Relaxed surfaces of VNi3 (Cmcm)

Miller indices refer to the conventional cell with roughly a = 4.9 Å, b = 17.2 Å, c = 4.1 Å. A slab's termination, or an adsorbate's site, needn't be the most stable one. Unless it was free, the lattice is the bulk crystal's, which may come from another functional.

A (001) slab (36 Ni and 12 V atoms), relaxed in RPBE:
48
Lattice="5.0286 0 0 2.5143 8.7898 0 0 0 24.9895" pbc="T T F"
Ni 1.236 0.748 7.32
Ni 3.792 0.748 7.32
Ni 5.029 2.908 7.29
Ni 3.798 5.15 7.314
Ni 6.259 5.15 7.314
Ni 5.029 7.32 7.325
V 2.514 2.934 7.427
V 2.514 7.279 7.408
V 5.029 1.519 9.308
V 5.029 5.882 9.333
Ni 2.514 1.453 9.38
Ni 1.251 3.665 9.38
Ni 3.777 3.665 9.38
Ni 2.514 5.882 9.38
Ni 3.775 8.073 9.383
Ni 6.282 8.073 9.383
Ni 3.773 5.115 11.448
Ni 6.284 5.115 11.448
Ni 1.256 0.722 11.454
Ni 3.772 0.722 11.454
V 2.514 2.915 11.46
Ni 5.029 2.901 11.46
V 2.514 7.278 11.453
Ni 5.029 7.343 11.454
Ni 2.514 1.447 13.535
V 5.029 1.512 13.536
Ni 1.259 3.675 13.542
Ni 3.77 3.675 13.542
Ni 2.514 5.889 13.529
V 5.029 5.875 13.53
Ni 3.77 8.068 13.536
Ni 6.287 8.068 13.536
Ni 1.26 0.717 15.607
Ni 3.768 0.717 15.607
Ni 5.029 2.908 15.61
Ni 3.766 5.125 15.609
Ni 6.292 5.125 15.609
Ni 5.029 7.337 15.61
V 2.514 2.907 15.657
V 2.514 7.271 15.681
V 5.029 1.511 17.582
V 5.029 5.856 17.562
Ni 2.514 1.47 17.665
Ni 1.284 3.64 17.676
Ni 3.745 3.64 17.676
Ni 2.514 5.882 17.7
Ni 3.751 8.042 17.67
Ni 6.307 8.042 17.67

A (001) slab with C added as an adsorbate (1 C, 72 Ni and 24 V atoms), relaxed in RPBE with the first 48 atoms held:
97
Lattice="2.5143 8.7898 0 -10.0572 0 0 0 0 24.9895" pbc="T T F"
Ni -5.029 2.908 6.04
Ni 0 2.908 6.04
Ni -8.821 0.748 6.07
Ni -6.265 0.748 6.07
Ni -3.792 0.748 6.07
Ni -1.236 0.748 6.07
Ni -6.259 5.15 6.064
Ni -3.798 5.15 6.064
Ni -1.231 5.15 6.064
Ni 1.231 5.15 6.064
Ni -5.029 7.32 6.075
Ni 0 7.32 6.075
V -7.543 2.934 6.177
V -2.514 2.934 6.177
V -7.543 7.279 6.158
V -2.514 7.279 6.158
Ni -7.543 1.453 8.13
V -5.029 1.519 8.058
Ni -2.514 1.453 8.13
V 0 1.519 8.058
Ni -8.806 3.665 8.13
Ni -6.28 3.665 8.13
Ni -3.777 3.665 8.13
Ni -1.251 3.665 8.13
Ni -7.543 5.882 8.13
V -5.029 5.882 8.083
Ni -2.514 5.882 8.13
V 0 5.882 8.083
Ni -6.282 8.073 8.133
Ni -3.775 8.073 8.133
Ni -1.254 8.073 8.133
Ni 1.254 8.073 8.133
Ni -8.801 0.722 10.204
Ni -6.285 0.722 10.204
Ni -3.772 0.722 10.204
Ni -1.256 0.722 10.204
V -7.543 2.915 10.21
Ni -5.029 2.901 10.21
V -2.514 2.915 10.21
Ni 0 2.901 10.21
Ni -6.284 5.115 10.198
Ni -3.773 5.115 10.198
Ni -1.256 5.115 10.198
Ni 1.256 5.115 10.198
V -7.543 7.278 10.203
Ni -5.029 7.343 10.204
V -2.514 7.278 10.203
Ni 0 7.343 10.204
Ni -7.546 1.443 12.276
Ni -2.513 1.446 12.29
V -5.03 1.512 12.309
V -0.004 1.51 12.281
Ni -8.797 3.674 12.289
Ni -6.285 3.669 12.297
Ni -3.77 3.672 12.303
Ni -1.258 3.674 12.288
Ni -7.541 5.883 12.279
V -5.027 5.869 12.279
Ni -2.518 5.885 12.278
V 0.002 5.874 12.278
Ni -6.287 8.063 12.278
Ni -3.773 8.061 12.273
Ni -1.258 8.069 12.282
Ni 1.26 8.067 12.284
Ni -8.805 0.711 14.343
Ni -6.297 0.708 14.321
Ni -1.26 5.127 14.348
Ni -5.033 7.328 14.347
Ni -3.773 0.727 14.371
Ni -1.268 0.716 14.365
V -7.533 2.905 14.409
Ni -5.016 2.893 14.392
V -2.497 2.909 14.376
Ni 0.001 2.903 14.35
Ni -6.29 5.114 14.363
Ni -3.758 5.111 14.373
Ni 1.26 5.124 14.355
V -7.545 7.264 14.424
V -2.508 7.278 14.417
Ni -0.003 7.342 14.353
V 0.01 1.508 16.329
V -5.047 5.86 16.315
V 0.001 5.865 16.311
Ni -7.58 1.449 16.408
Ni -8.777 3.641 16.42
Ni -6.321 3.632 16.433
Ni -1.245 3.681 16.409
Ni -7.546 5.877 16.446
Ni -2.508 5.906 16.43
Ni -6.315 8.032 16.412
Ni -3.775 8.022 16.405
Ni -1.285 8.032 16.413
Ni 1.279 8.026 16.406
Ni -2.439 1.428 16.491
V -5.117 1.46 16.472
Ni -3.736 3.743 16.512
C -3.735 2.217 17.487

A (001) slab with C added as an adsorbate (1 C, 72 Ni and 24 V atoms), relaxed in RPBE with the first 48 atoms held:
97
Lattice="2.5143 8.7898 0 -10.0572 0 0 0 0 24.9895" pbc="T T F"
Ni -5.029 2.908 6.04
Ni 0 2.908 6.04
Ni -8.821 0.748 6.07
Ni -6.265 0.748 6.07
Ni -3.792 0.748 6.07
Ni -1.236 0.748 6.07
Ni -6.259 5.15 6.064
Ni -3.798 5.15 6.064
Ni -1.231 5.15 6.064
Ni 1.231 5.15 6.064
Ni -5.029 7.32 6.075
Ni 0 7.32 6.075
V -7.543 2.934 6.177
V -2.514 2.934 6.177
V -7.543 7.279 6.158
V -2.514 7.279 6.158
Ni -7.543 1.453 8.13
V -5.029 1.519 8.058
Ni -2.514 1.453 8.13
V 0 1.519 8.058
Ni -8.806 3.665 8.13
Ni -6.28 3.665 8.13
Ni -3.777 3.665 8.13
Ni -1.251 3.665 8.13
Ni -7.543 5.882 8.13
V -5.029 5.882 8.083
Ni -2.514 5.882 8.13
V 0 5.882 8.083
Ni -6.282 8.073 8.133
Ni -3.775 8.073 8.133
Ni -1.254 8.073 8.133
Ni 1.254 8.073 8.133
Ni -8.801 0.722 10.204
Ni -6.285 0.722 10.204
Ni -3.772 0.722 10.204
Ni -1.256 0.722 10.204
V -7.543 2.915 10.21
Ni -5.029 2.901 10.21
V -2.514 2.915 10.21
Ni 0 2.901 10.21
Ni -6.284 5.115 10.198
Ni -3.773 5.115 10.198
Ni -1.256 5.115 10.198
Ni 1.256 5.115 10.198
V -7.543 7.278 10.203
Ni -5.029 7.343 10.204
V -2.514 7.278 10.203
Ni 0 7.343 10.204
Ni -7.546 1.443 12.28
Ni -2.518 1.448 12.283
V -5.032 1.515 12.285
V -0.001 1.509 12.278
Ni -8.799 3.671 12.286
Ni -6.287 3.666 12.295
Ni -3.771 3.674 12.304
Ni -1.258 3.678 12.29
Ni -7.543 5.882 12.278
V -5.026 5.868 12.304
Ni -2.521 5.879 12.286
V -0.004 5.871 12.28
Ni -6.288 8.063 12.277
Ni -3.775 8.063 12.277
Ni -1.262 8.062 12.278
Ni 1.258 8.064 12.278
Ni -8.809 0.717 14.341
Ni -6.299 0.715 14.345
Ni -3.778 0.709 14.336
Ni -1.265 0.713 14.339
Ni -0.002 7.334 14.341
V -7.546 2.908 14.408
Ni -5.022 2.906 14.382
V -2.508 2.905 14.398
Ni -0.01 2.911 14.355
Ni -6.3 5.114 14.364
Ni -3.789 5.128 14.395
Ni -1.277 5.127 14.373
Ni 1.252 5.118 14.354
V -7.541 7.263 14.421
Ni -5.04 7.343 14.359
V -2.525 7.271 14.409
V -5.062 1.468 16.332
V -0.018 1.505 16.325
V 0.004 5.857 16.312
Ni -2.519 1.438 16.377
Ni -7.571 1.451 16.403
Ni -8.79 3.628 16.422
Ni -6.337 3.614 16.42
Ni -1.263 3.608 16.433
V -5.16 5.9 16.434
Ni 1.26 8.045 16.401
Ni -6.338 8.062 16.419
Ni -3.752 8.072 16.402
Ni -1.271 8.051 16.387
Ni -3.781 3.551 16.499
Ni -7.593 5.883 16.45
Ni -2.423 5.905 16.552
C -3.794 5.098 17.427

A (001) slab with C added as an adsorbate (1 C, 72 Ni and 24 V atoms), relaxed in RPBE with the first 48 atoms held:
97
Lattice="2.5143 8.7898 0 -10.0572 0 0 0 0 24.9895" pbc="T T F"
Ni -5.029 2.908 6.04
Ni 0 2.908 6.04
Ni -8.821 0.748 6.07
Ni -6.265 0.748 6.07
Ni -3.792 0.748 6.07
Ni -1.236 0.748 6.07
Ni -6.259 5.15 6.064
Ni -3.798 5.15 6.064
Ni -1.231 5.15 6.064
Ni 1.231 5.15 6.064
Ni -5.029 7.32 6.075
Ni 0 7.32 6.075
V -7.543 2.934 6.177
V -2.514 2.934 6.177
V -7.543 7.279 6.158
V -2.514 7.279 6.158
Ni -7.543 1.453 8.13
V -5.029 1.519 8.058
Ni -2.514 1.453 8.13
V 0 1.519 8.058
Ni -8.806 3.665 8.13
Ni -6.28 3.665 8.13
Ni -3.777 3.665 8.13
Ni -1.251 3.665 8.13
Ni -7.543 5.882 8.13
V -5.029 5.882 8.083
Ni -2.514 5.882 8.13
V 0 5.882 8.083
Ni -6.282 8.073 8.133
Ni -3.775 8.073 8.133
Ni -1.254 8.073 8.133
Ni 1.254 8.073 8.133
Ni -8.801 0.722 10.204
Ni -6.285 0.722 10.204
Ni -3.772 0.722 10.204
Ni -1.256 0.722 10.204
V -7.543 2.915 10.21
Ni -5.029 2.901 10.21
V -2.514 2.915 10.21
Ni 0 2.901 10.21
Ni -6.284 5.115 10.198
Ni -3.773 5.115 10.198
Ni -1.256 5.115 10.198
Ni 1.256 5.115 10.198
V -7.543 7.278 10.203
Ni -5.029 7.343 10.204
V -2.514 7.278 10.203
Ni 0 7.343 10.204
Ni -7.544 1.443 12.285
Ni -2.516 1.441 12.283
V -5.029 1.51 12.282
V -0.002 1.509 12.281
Ni -8.801 3.671 12.289
Ni -6.285 3.671 12.289
Ni -3.77 3.67 12.293
Ni -1.26 3.669 12.293
Ni -7.542 5.885 12.289
V -5.029 5.874 12.287
Ni -2.516 5.881 12.286
V -0.001 5.872 12.284
Ni -6.288 8.066 12.288
Ni -3.769 8.068 12.292
Ni -1.26 8.064 12.284
Ni 1.258 8.062 12.282
V -7.543 2.897 14.305
Ni -8.797 0.72 14.38
Ni -6.29 0.72 14.384
Ni -3.777 0.712 14.355
Ni -1.256 0.714 14.353
Ni -5.04 2.881 14.381
V -2.516 2.905 14.409
Ni 0.009 2.881 14.379
Ni -6.293 5.097 14.378
Ni -3.775 5.114 14.373
Ni -1.26 5.113 14.372
Ni 1.264 5.096 14.377
V -7.543 7.266 14.419
Ni -5.029 7.338 14.367
V -2.516 7.255 14.427
Ni -0.002 7.33 14.354
V -5.012 5.892 16.343
V -0.018 5.879 16.336
V -4.983 1.48 16.378
Ni -2.518 1.451 16.415
V -0.05 1.473 16.373
Ni -3.746 3.634 16.43
Ni -1.283 3.629 16.431
Ni -7.552 5.912 16.436
Ni -6.311 8.034 16.428
Ni -3.746 8.03 16.432
Ni -1.276 8.041 16.417
Ni 1.27 8.044 16.415
Ni -7.545 1.377 16.484
Ni -8.833 3.684 16.483
Ni -6.25 3.693 16.48
Ni -2.508 5.882 16.454
C -7.536 2.888 17.44

A (001) slab with O added as an adsorbate (72 Ni, 1 O and 24 V atoms), relaxed in RPBE with the first 48 atoms held:
97
Lattice="2.5143 8.7898 0 -10.0572 0 0 0 0 24.9895" pbc="T T F"
Ni -5.029 2.908 6.04
Ni 0 2.908 6.04
Ni -8.821 0.748 6.07
Ni -6.265 0.748 6.07
Ni -3.792 0.748 6.07
Ni -1.236 0.748 6.07
Ni -6.259 5.15 6.064
Ni -3.798 5.15 6.064
Ni -1.231 5.15 6.064
Ni 1.231 5.15 6.064
Ni -5.029 7.32 6.075
Ni 0 7.32 6.075
V -7.543 2.934 6.177
V -2.514 2.934 6.177
V -7.543 7.279 6.158
V -2.514 7.279 6.158
Ni -7.543 1.453 8.13
V -5.029 1.519 8.058
Ni -2.514 1.453 8.13
V 0 1.519 8.058
Ni -8.806 3.665 8.13
Ni -6.28 3.665 8.13
Ni -3.777 3.665 8.13
Ni -1.251 3.665 8.13
Ni -7.543 5.882 8.13
V -5.029 5.882 8.083
Ni -2.514 5.882 8.13
V 0 5.882 8.083
Ni -6.282 8.073 8.133
Ni -3.775 8.073 8.133
Ni -1.254 8.073 8.133
Ni 1.254 8.073 8.133
Ni -8.801 0.722 10.204
Ni -6.285 0.722 10.204
Ni -3.772 0.722 10.204
Ni -1.256 0.722 10.204
V -7.543 2.915 10.21
Ni -5.029 2.901 10.21
V -2.514 2.915 10.21
Ni 0 2.901 10.21
Ni -6.284 5.115 10.198
Ni -3.773 5.115 10.198
Ni -1.256 5.115 10.198
Ni 1.256 5.115 10.198
V -7.543 7.278 10.203
Ni -5.029 7.343 10.204
V -2.514 7.278 10.203
Ni 0 7.343 10.204
Ni -7.545 1.443 12.275
Ni -2.516 1.448 12.281
V -5.028 1.513 12.28
V -0.002 1.508 12.279
Ni -8.799 3.674 12.286
Ni -6.286 3.667 12.292
Ni -3.768 3.676 12.3
Ni -1.26 3.677 12.291
Ni -7.542 5.882 12.282
V -5.024 5.872 12.296
Ni -2.521 5.884 12.289
V -0.004 5.869 12.28
Ni -6.285 8.064 12.28
Ni -3.772 8.064 12.28
Ni -1.262 8.063 12.278
Ni 1.257 8.064 12.276
Ni -8.801 0.714 14.341
Ni -6.291 0.724 14.333
Ni -3.774 0.711 14.333
Ni -1.264 0.714 14.336
Ni -0.006 2.905 14.341
Ni -5.032 7.348 14.349
Ni -0.003 7.332 14.336
V -7.55 2.908 14.398
Ni -5.015 2.92 14.369
V -2.524 2.907 14.431
Ni -6.296 5.119 14.355
Ni -3.792 5.132 14.384
Ni -1.287 5.114 14.376
Ni 1.255 5.123 14.356
V -7.537 7.269 14.421
V -2.513 7.257 14.444
V -5.03 1.495 16.312
V -0.007 1.503 16.317
V -0.032 5.87 16.298
Ni -7.563 1.461 16.398
Ni -2.515 1.453 16.396
Ni -8.794 3.639 16.412
Ni -6.354 3.61 16.384
Ni -1.254 3.597 16.425
Ni -7.553 5.885 16.438
V -5.076 5.867 16.44
Ni -6.314 8.042 16.409
Ni 1.272 8.041 16.399
Ni -3.743 8.089 16.388
Ni -1.272 8.059 16.409
Ni -3.783 3.57 16.531
Ni -2.441 5.882 16.56
O -4.001 5.185 17.632

A (001) slab with O added as an adsorbate (72 Ni, 1 O and 24 V atoms), relaxed in RPBE with the first 48 atoms held:
97
Lattice="2.5143 8.7898 0 -10.0572 0 0 0 0 24.9895" pbc="T T F"
Ni -5.029 2.908 6.04
Ni 0 2.908 6.04
Ni -8.821 0.748 6.07
Ni -6.265 0.748 6.07
Ni -3.792 0.748 6.07
Ni -1.236 0.748 6.07
Ni -6.259 5.15 6.064
Ni -3.798 5.15 6.064
Ni -1.231 5.15 6.064
Ni 1.231 5.15 6.064
Ni -5.029 7.32 6.075
Ni 0 7.32 6.075
V -7.543 2.934 6.177
V -2.514 2.934 6.177
V -7.543 7.279 6.158
V -2.514 7.279 6.158
Ni -7.543 1.453 8.13
V -5.029 1.519 8.058
Ni -2.514 1.453 8.13
V 0 1.519 8.058
Ni -8.806 3.665 8.13
Ni -6.28 3.665 8.13
Ni -3.777 3.665 8.13
Ni -1.251 3.665 8.13
Ni -7.543 5.882 8.13
V -5.029 5.882 8.083
Ni -2.514 5.882 8.13
V 0 5.882 8.083
Ni -6.282 8.073 8.133
Ni -3.775 8.073 8.133
Ni -1.254 8.073 8.133
Ni 1.254 8.073 8.133
Ni -8.801 0.722 10.204
Ni -6.285 0.722 10.204
Ni -3.772 0.722 10.204
Ni -1.256 0.722 10.204
V -7.543 2.915 10.21
Ni -5.029 2.901 10.21
V -2.514 2.915 10.21
Ni 0 2.901 10.21
Ni -6.284 5.115 10.198
Ni -3.773 5.115 10.198
Ni -1.256 5.115 10.198
Ni 1.256 5.115 10.198
V -7.543 7.278 10.203
Ni -5.029 7.343 10.204
V -2.514 7.278 10.203
Ni 0 7.343 10.204
Ni -7.546 1.447 12.296
Ni -2.521 1.443 12.274
V -5.033 1.508 12.282
V -0.004 1.508 12.306
Ni -8.799 3.669 12.302
Ni -6.29 3.672 12.287
Ni -3.768 3.677 12.283
Ni -1.254 3.669 12.295
Ni -7.548 5.883 12.281
V -5.027 5.876 12.275
Ni -2.512 5.888 12.279
V 0.005 5.868 12.278
Ni -6.288 8.07 12.287
Ni -3.766 8.075 12.295
Ni -1.257 8.063 12.281
Ni 1.255 8.06 12.272
Ni -1.276 0.703 14.313
Ni -5.023 2.903 14.343
Ni -6.281 5.133 14.339
Ni -5.025 7.347 14.35
Ni -8.811 0.729 14.38
Ni -6.309 0.727 14.39
Ni -3.775 0.712 14.351
V -7.528 2.916 14.386
V -2.506 2.902 14.391
Ni 0.011 2.888 14.392
Ni -3.762 5.125 14.351
Ni -1.26 5.119 14.353
Ni 1.27 5.097 14.381
V -7.541 7.273 14.415
V -2.51 7.269 14.423
Ni 0.003 7.325 14.352
V -5.013 1.519 16.324
V -5.017 5.856 16.301
V -0.002 5.868 16.307
Ni -2.507 1.464 16.399
Ni -3.747 3.635 16.412
Ni -6.264 3.687 16.392
Ni -1.316 3.658 16.398
Ni -7.543 5.886 16.429
Ni -2.512 5.89 16.441
Ni -6.301 7.999 16.394
Ni -3.741 8.034 16.407
Ni -1.27 8.045 16.413
Ni 1.285 8.049 16.4
Ni -7.481 1.465 16.488
V -0.027 1.505 16.467
Ni -8.775 3.706 16.516
O -8.913 2.113 17.65

A (001) slab with O added as an adsorbate (72 Ni, 1 O and 24 V atoms), relaxed in RPBE with the first 48 atoms held:
97
Lattice="2.5143 8.7898 0 -10.0572 0 0 0 0 24.9895" pbc="T T F"
Ni -5.029 2.908 6.04
Ni 0 2.908 6.04
Ni -8.821 0.748 6.07
Ni -6.265 0.748 6.07
Ni -3.792 0.748 6.07
Ni -1.236 0.748 6.07
Ni -6.259 5.15 6.064
Ni -3.798 5.15 6.064
Ni -1.231 5.15 6.064
Ni 1.231 5.15 6.064
Ni -5.029 7.32 6.075
Ni 0 7.32 6.075
V -7.543 2.934 6.177
V -2.514 2.934 6.177
V -7.543 7.279 6.158
V -2.514 7.279 6.158
Ni -7.543 1.453 8.13
V -5.029 1.519 8.058
Ni -2.514 1.453 8.13
V 0 1.519 8.058
Ni -8.806 3.665 8.13
Ni -6.28 3.665 8.13
Ni -3.777 3.665 8.13
Ni -1.251 3.665 8.13
Ni -7.543 5.882 8.13
V -5.029 5.882 8.083
Ni -2.514 5.882 8.13
V 0 5.882 8.083
Ni -6.282 8.073 8.133
Ni -3.775 8.073 8.133
Ni -1.254 8.073 8.133
Ni 1.254 8.073 8.133
Ni -8.801 0.722 10.204
Ni -6.285 0.722 10.204
Ni -3.772 0.722 10.204
Ni -1.256 0.722 10.204
V -7.543 2.915 10.21
Ni -5.029 2.901 10.21
V -2.514 2.915 10.21
Ni 0 2.901 10.21
Ni -6.284 5.115 10.198
Ni -3.773 5.115 10.198
Ni -1.256 5.115 10.198
Ni 1.256 5.115 10.198
V -7.543 7.278 10.203
Ni -5.029 7.343 10.204
V -2.514 7.278 10.203
Ni 0 7.343 10.204
Ni -7.541 1.442 12.286
Ni -2.518 1.442 12.285
V -5.03 1.507 12.326
V -0.001 1.508 12.28
Ni -8.797 3.676 12.283
Ni -6.282 3.672 12.299
Ni -3.777 3.671 12.297
Ni -1.261 3.675 12.281
Ni -7.542 5.887 12.275
V -5.03 5.875 12.277
Ni -2.517 5.885 12.271
V -0.001 5.874 12.274
Ni -6.288 8.066 12.279
Ni -3.773 8.069 12.284
Ni -1.258 8.069 12.282
Ni 1.26 8.065 12.278
Ni -8.797 0.72 14.346
Ni -3.773 0.721 14.349
Ni -1.263 0.722 14.346
Ni -0.001 2.908 14.334
Ni -3.77 5.129 14.348
Ni -1.258 5.134 14.34
Ni 1.26 5.134 14.346
Ni -5.033 7.336 14.35
Ni 0.002 7.341 14.345
Ni -6.288 0.72 14.351
V -7.54 2.917 14.391
Ni -5.031 2.917 14.377
V -2.519 2.918 14.387
Ni -6.294 5.128 14.355
V -7.545 7.278 14.422
V -2.513 7.273 14.407
V -0.001 1.533 16.314
V -5.026 5.864 16.297
V -0.006 5.863 16.299
Ni -7.552 1.487 16.382
Ni -2.51 1.489 16.379
Ni -8.781 3.655 16.398
Ni -6.325 3.66 16.414
Ni -3.737 3.66 16.41
Ni -1.279 3.654 16.395
Ni -7.547 5.894 16.439
Ni -2.512 5.881 16.427
Ni -3.747 8.032 16.387
Ni -1.285 8.035 16.386
Ni -6.312 8.05 16.402
Ni 1.28 8.051 16.399
V -5.031 1.528 16.846
O -5.028 1.51 18.447

A (010) slab (12 Ni and 4 V atoms), relaxed in RPBE:
16
Lattice="4.1718 0 0 0 5.0286 0 0 0 21.9073" pbc="T T F"
Ni 3.129 1.252 7.341
Ni 3.129 3.776 7.341
Ni 1.043 0 7.941
V 1.043 2.514 8.106
V 3.129 0 9.4
Ni 3.129 2.514 9.513
Ni 1.043 1.261 10.223
Ni 1.043 3.768 10.223
Ni 3.129 1.253 11.685
Ni 3.129 3.775 11.685
Ni 1.043 0 12.394
V 1.043 2.514 12.507
V 3.129 0 13.801
Ni 3.129 2.514 13.966
Ni 1.043 1.262 14.566
Ni 1.043 3.766 14.566

A (010) slab with C added as an adsorbate (1 C, 24 Ni and 8 V atoms), relaxed in RPBE with the first 16 atoms held:
33
Lattice="4.1718 5.0286 0 -4.1718 5.0286 0 0 0 21.9073" pbc="T T F"
Ni -1.043 3.776 6.091
Ni 3.129 3.776 6.091
Ni -1.043 6.281 6.091
Ni 3.129 6.281 6.091
Ni -3.129 5.029 6.691
Ni 1.043 5.029 6.691
V 1.043 2.514 6.856
V 1.043 7.543 6.856
V -1.043 5.029 8.15
V 3.129 5.029 8.15
Ni -1.043 2.514 8.263
Ni -1.043 7.543 8.263
Ni 1.043 1.261 8.973
Ni 1.043 3.768 8.973
Ni 1.043 6.29 8.973
Ni 1.043 8.796 8.973
Ni -1.043 1.263 10.435
Ni -1.043 3.8 10.426
Ni 3.129 3.797 10.426
Ni -1.043 6.308 10.412
Ni -3.139 5.021 11.162
Ni 1.053 5.021 11.162
V 1.073 2.501 11.253
V 1.013 7.53 11.253
Ni -1.043 2.418 12.626
V 3.129 5.034 12.584
V -1.043 5.253 12.6
Ni -1.043 7.708 12.772
Ni -3.091 6.316 13.333
Ni 1.005 6.316 13.333
Ni -2.938 3.789 13.384
Ni 0.852 3.789 13.384
C -1.043 3.777 13.853

A (010) slab with C added as an adsorbate (1 C, 24 Ni and 8 V atoms), relaxed in RPBE with the first 16 atoms held:
33
Lattice="4.1718 5.0286 0 -4.1718 5.0286 0 0 0 21.9073" pbc="T T F"
Ni -1.043 3.776 6.091
Ni 3.129 3.776 6.091
Ni -1.043 6.281 6.091
Ni 3.129 6.281 6.091
Ni -3.129 5.029 6.691
Ni 1.043 5.029 6.691
V 1.043 2.514 6.856
V 1.043 7.543 6.856
V -1.043 5.029 8.15
V 3.129 5.029 8.15
Ni -1.043 2.514 8.263
Ni -1.043 7.543 8.263
Ni 1.043 1.261 8.973
Ni 1.043 3.768 8.973
Ni 1.043 6.29 8.973
Ni 1.043 8.796 8.973
Ni -1.035 1.257 10.438
Ni -1.058 3.777 10.434
Ni -1.058 6.28 10.434
Ni -1.035 8.8 10.438
Ni 1.074 5.029 11.115
V 1.025 2.526 11.242
Ni -3.127 5.029 11.16
V 1.025 7.531 11.242
V 3.106 5.029 12.558
Ni -1.037 2.528 12.684
V -0.924 5.029 12.651
Ni -1.037 7.529 12.684
Ni 1.077 3.757 13.323
Ni 1.077 6.3 13.323
Ni 0.959 1.264 13.419
Ni 0.959 8.793 13.419
C -2.121 5.029 14.113

A (010) slab with O added as an adsorbate (24 Ni, 1 O and 8 V atoms), relaxed in RPBE with the first 16 atoms held:
33
Lattice="4.1718 5.0286 0 -4.1718 5.0286 0 0 0 21.9073" pbc="T T F"
Ni -1.043 3.776 6.091
Ni 3.129 3.776 6.091
Ni -1.043 6.281 6.091
Ni 3.129 6.281 6.091
Ni -3.129 5.029 6.691
Ni 1.043 5.029 6.691
V 1.043 2.514 6.856
V 1.043 7.543 6.856
V -1.043 5.029 8.15
V 3.129 5.029 8.15
Ni -1.043 2.514 8.263
Ni -1.043 7.543 8.263
Ni 1.043 1.261 8.973
Ni 1.043 3.768 8.973
Ni 1.043 6.29 8.973
Ni 1.043 8.796 8.973
Ni 3.118 3.775 10.427
Ni 3.118 6.282 10.427
Ni -1.033 3.781 10.453
Ni -1.033 6.276 10.453
Ni -3.149 5.028 11.11
Ni 1.041 5.028 11.143
V 1.037 2.509 11.235
V 1.037 7.548 11.235
V 3.164 5.028 12.532
Ni -1.102 2.486 12.675
V -1.096 5.028 12.72
Ni -1.102 7.57 12.676
Ni 1.022 1.258 13.298
Ni 1.022 8.799 13.298
Ni 1.105 3.758 13.407
Ni 1.105 6.298 13.407
O -0.07 5.028 14.19

A (010) slab with O added as an adsorbate (24 Ni, 1 O and 8 V atoms), relaxed in RPBE with the first 16 atoms held:
33
Lattice="4.1718 5.0286 0 -4.1718 5.0286 0 0 0 21.9073" pbc="T T F"
Ni -1.043 3.776 6.091
Ni 3.129 3.776 6.091
Ni -1.043 6.281 6.091
Ni 3.129 6.281 6.091
Ni -3.129 5.029 6.691
Ni 1.043 5.029 6.691
V 1.043 2.514 6.856
V 1.043 7.543 6.856
V -1.043 5.029 8.15
V 3.129 5.029 8.15
Ni -1.043 2.514 8.263
Ni -1.043 7.543 8.263
Ni 1.043 1.261 8.973
Ni 1.043 3.768 8.973
Ni 1.043 6.29 8.973
Ni 1.043 8.796 8.973
Ni -1.043 6.262 10.424
Ni 3.13 6.269 10.44
Ni -1.041 8.785 10.409
Ni -1.046 3.757 10.468
Ni -3.144 5.043 11.15
V 1.071 2.528 11.22
Ni 1.057 5.041 11.151
V 1.025 7.551 11.228
V -1.044 5.056 12.547
Ni -1.044 2.592 12.706
V 3.122 4.988 12.66
Ni -1.058 7.517 12.733
Ni 1.041 1.294 13.342
Ni 1.09 3.786 13.29
Ni 1.006 6.299 13.33
Ni 0.997 8.79 13.28
O -0.88 1.14 14.001
